Relaxed structures: Be2CuAlTe4

Hydrostatic pressure was applied to Be2CuAlTe4. The atoms and the lattice relaxed at each pressure.

Be2CuAlTe4 (I-42m), relaxed in LDA (VASP):
{"group": "I-42m", "cell": {"a": 5.749, "c": 11.569}, "sites": [["Al", "2b", 0, 0, 0.5], ["Be", "4d", 0, 0.5, 0.25], ["Cu", "2a", 0, 0, 0], ["Te", "8i", 0.2428, 0.2428, 0.8663]]}

Be2CuAlTe4 (I-42m), relaxed in vdW-DF2 (VASP):
{"group": "I-42m", "cell": {"a": 6.005, "c": 12.086}, "sites": [["Al", "2b", 0, 0, 0.5], ["Be", "4d", 0, 0.5, 0.25], ["Cu", "2a", 0, 0, 0], ["Te", "8i", 0.2476, 0.2476, 0.8655]]}

Be2CuAlTe4 (I-42m), relaxed in r2SCAN+SOC (our DFT code):
{"group": "I-42m", "cell": {"a": 5.839, "c": 11.738}, "sites": [["Al", "2b", 0, 0, 0.5], ["Be", "4d", 0, 0.5, 0.25], ["Cu", "2a", 0, 0, 0], ["Te", "8i", 0.2452, 0.2452, 0.8669]]}

Be2CuAlTe4 (I-42m), relaxed in HISS (our DFT code):
{"group": "I-42m", "cell": {"a": 5.82, "c": 11.71}, "sites": [["Al", "2b", 0, 0, 0.5], ["Be", "4d", 0, 0.5, 0.25], ["Cu", "2a", 0, 0, 0], ["Te", "8i", 0.2474, 0.2474, 0.8662]]}

Be2CuAlTe4 (I-42m), at 1.5 GPa, relaxed in r2SCAN (our DFT code):
{"group": "I-42m", "cell": {"a": 5.79, "c": 11.647}, "sites": [["Al", "2b", 0, 0, 0.5], ["Be", "4d", 0, 0.5, 0.25], ["Cu", "2a", 0, 0, 0], ["Te", "8i", 0.245, 0.245, 0.8666]]}

Be2CuAlTe4 (I-42m), at 1.5 GPa, relaxed in PBEsol (our DFT code):
{"group": "I-42m", "cell": {"a": 5.741, "c": 11.564}, "sites": [["Al", "2b", 0, 0, 0.5], ["Be", "4d", 0, 0.5, 0.25], ["Cu", "2a", 0, 0, 0], ["Te", "8i", 0.2434, 0.2434, 0.866]]}

Be2CuAlTe4 (I-42m), at 1.5 GPa, relaxed in LDA (VASP):
{"group": "I-42m", "cell": {"a": 5.707, "c": 11.494}, "sites": [["Al", "2b", 0, 0, 0.5], ["Be", "4d", 0, 0.5, 0.25], ["Cu", "2a", 0, 0, 0], ["Te", "8i", 0.2427, 0.2427, 0.866]]}

Be2CuAlTe4 (I-42m), at 1.5 GPa, relaxed in r2SCAN+SOC (our DFT code):
{"group": "I-42m", "cell": {"a": 5.79, "c": 11.649}, "sites": [["Al", "2b", 0, 0, 0.5], ["Be", "4d", 0, 0.5, 0.25], ["Cu", "2a", 0, 0, 0], ["Te", "8i", 0.245, 0.245, 0.8666]]}

Be2CuAlTe4 (I-42m), at 1.5 GPa, relaxed in HISS (our DFT code):
{"group": "I-42m", "cell": {"a": 5.772, "c": 11.625}, "sites": [["Al", "2b", 0, 0, 0.5], ["Be", "4d", 0, 0.5, 0.25], ["Cu", "2a", 0, 0, 0], ["Te", "8i", 0.247, 0.247, 0.866]]}

Be2CuAlTe4 (I-42m), at 1.5 GPa, relaxed in HSE06 (our DFT code):
{"group": "I-42m", "cell": {"a": 5.78, "c": 11.649}, "sites": [["Al", "2b", 0, 0, 0.5], ["Be", "4d", 0, 0.5, 0.25], ["Cu", "2a", 0, 0, 0], ["Te", "8i", 0.2464, 0.2464, 0.8657]]}

Be2CuAlTe4 (I-42m), at 3 GPa, relaxed in r2SCAN (our DFT code):
{"group": "I-42m", "cell": {"a": 5.745, "c": 11.568}, "sites": [["Al", "2b", 0, 0, 0.5], ["Be", "4d", 0, 0.5, 0.25], ["Cu", "2a", 0, 0, 0], ["Te", "8i", 0.2448, 0.2448, 0.8664]]}

Be2CuAlTe4 (I-42m), at 3 GPa, relaxed in PBEsol (our DFT code):
{"group": "I-42m", "cell": {"a": 5.698, "c": 11.487}, "sites": [["Al", "2b", 0, 0, 0.5], ["Be", "4d", 0, 0.5, 0.25], ["Cu", "2a", 0, 0, 0], ["Te", "8i", 0.2433, 0.2433, 0.8657]]}

Be2CuAlTe4 (I-42m), at 3 GPa, relaxed in LDA (VASP):
{"group": "I-42m", "cell": {"a": 5.666, "c": 11.422}, "sites": [["Al", "2b", 0, 0, 0.5], ["Be", "4d", 0, 0.5, 0.25], ["Cu", "2a", 0, 0, 0], ["Te", "8i", 0.2427, 0.2427, 0.8657]]}

Be2CuAlTe4 (I-42m), at 3 GPa, relaxed in r2SCAN+SOC (our DFT code):
{"group": "I-42m", "cell": {"a": 5.745, "c": 11.569}, "sites": [["Al", "2b", 0, 0, 0.5], ["Be", "4d", 0, 0.5, 0.25], ["Cu", "2a", 0, 0, 0], ["Te", "8i", 0.2448, 0.2448, 0.8664]]}

Be2CuAlTe4 (I-42m), at 3 GPa, relaxed in HISS (our DFT code):
{"group": "I-42m", "cell": {"a": 5.728, "c": 11.55}, "sites": [["Al", "2b", 0, 0, 0.5], ["Be", "4d", 0, 0.5, 0.25], ["Cu", "2a", 0, 0, 0], ["Te", "8i", 0.2466, 0.2466, 0.8658]]}

Be2CuAlTe4 (I-42m), at 3 GPa, relaxed in HSE06 (our DFT code):
{"group": "I-42m", "cell": {"a": 5.734, "c": 11.57}, "sites": [["Al", "2b", 0, 0, 0.5], ["Be", "4d", 0, 0.5, 0.25], ["Cu", "2a", 0, 0, 0], ["Te", "8i", 0.2461, 0.2461, 0.8655]]}

Be2CuAlTe4 (I-42m), at 4.5 GPa, relaxed in r2SCAN (our DFT code):
{"group": "I-42m", "cell": {"a": 5.704, "c": 11.496}, "sites": [["Al", "2b", 0, 0, 0.5], ["Be", "4d", 0, 0.5, 0.25], ["Cu", "2a", 0, 0, 0], ["Te", "8i", 0.2446, 0.2446, 0.8661]]}

Be2CuAlTe4 (I-42m), at 4.5 GPa, relaxed in PBEsol (our DFT code):
{"group": "I-42m", "cell": {"a": 5.658, "c": 11.418}, "sites": [["Al", "2b", 0, 0, 0.5], ["Be", "4d", 0, 0.5, 0.25], ["Cu", "2a", 0, 0, 0], ["Te", "8i", 0.2432, 0.2432, 0.8654]]}

Be2CuAlTe4 (I-42m), at 4.5 GPa, relaxed in LDA (VASP):
{"group": "I-42m", "cell": {"a": 5.628, "c": 11.356}, "sites": [["Al", "2b", 0, 0, 0.5], ["Be", "4d", 0, 0.5, 0.25], ["Cu", "2a", 0, 0, 0], ["Te", "8i", 0.2426, 0.2426, 0.8655]]}

Be2CuAlTe4 (I-42m), at 4.5 GPa, relaxed in vdW-DF2 (VASP):
{"group": "I-42m", "cell": {"a": 5.837, "c": 11.782}, "sites": [["Al", "2b", 0, 0, 0.5], ["Be", "4d", 0, 0.5, 0.25], ["Cu", "2a", 0, 0, 0], ["Te", "8i", 0.2467, 0.2467, 0.865]]}

Be2CuAlTe4 (I-42m), at 4.5 GPa, relaxed in r2SCAN+SOC (our DFT code):
{"group": "I-42m", "cell": {"a": 5.704, "c": 11.498}, "sites": [["Al", "2b", 0, 0, 0.5], ["Be", "4d", 0, 0.5, 0.25], ["Cu", "2a", 0, 0, 0], ["Te", "8i", 0.2446, 0.2446, 0.8661]]}

Be2CuAlTe4 (I-42m), at 4.5 GPa, relaxed in HISS (our DFT code):
{"group": "I-42m", "cell": {"a": 5.688, "c": 11.481}, "sites": [["Al", "2b", 0, 0, 0.5], ["Be", "4d", 0, 0.5, 0.25], ["Cu", "2a", 0, 0, 0], ["Te", "8i", 0.2463, 0.2463, 0.8656]]}

Be2CuAlTe4 (I-42m), at 4.5 GPa, relaxed in HSE06 (our DFT code):
{"group": "I-42m", "cell": {"a": 5.693, "c": 11.499}, "sites": [["Al", "2b", 0, 0, 0.5], ["Be", "4d", 0, 0.5, 0.25], ["Cu", "2a", 0, 0, 0], ["Te", "8i", 0.2458, 0.2458, 0.8653]]}
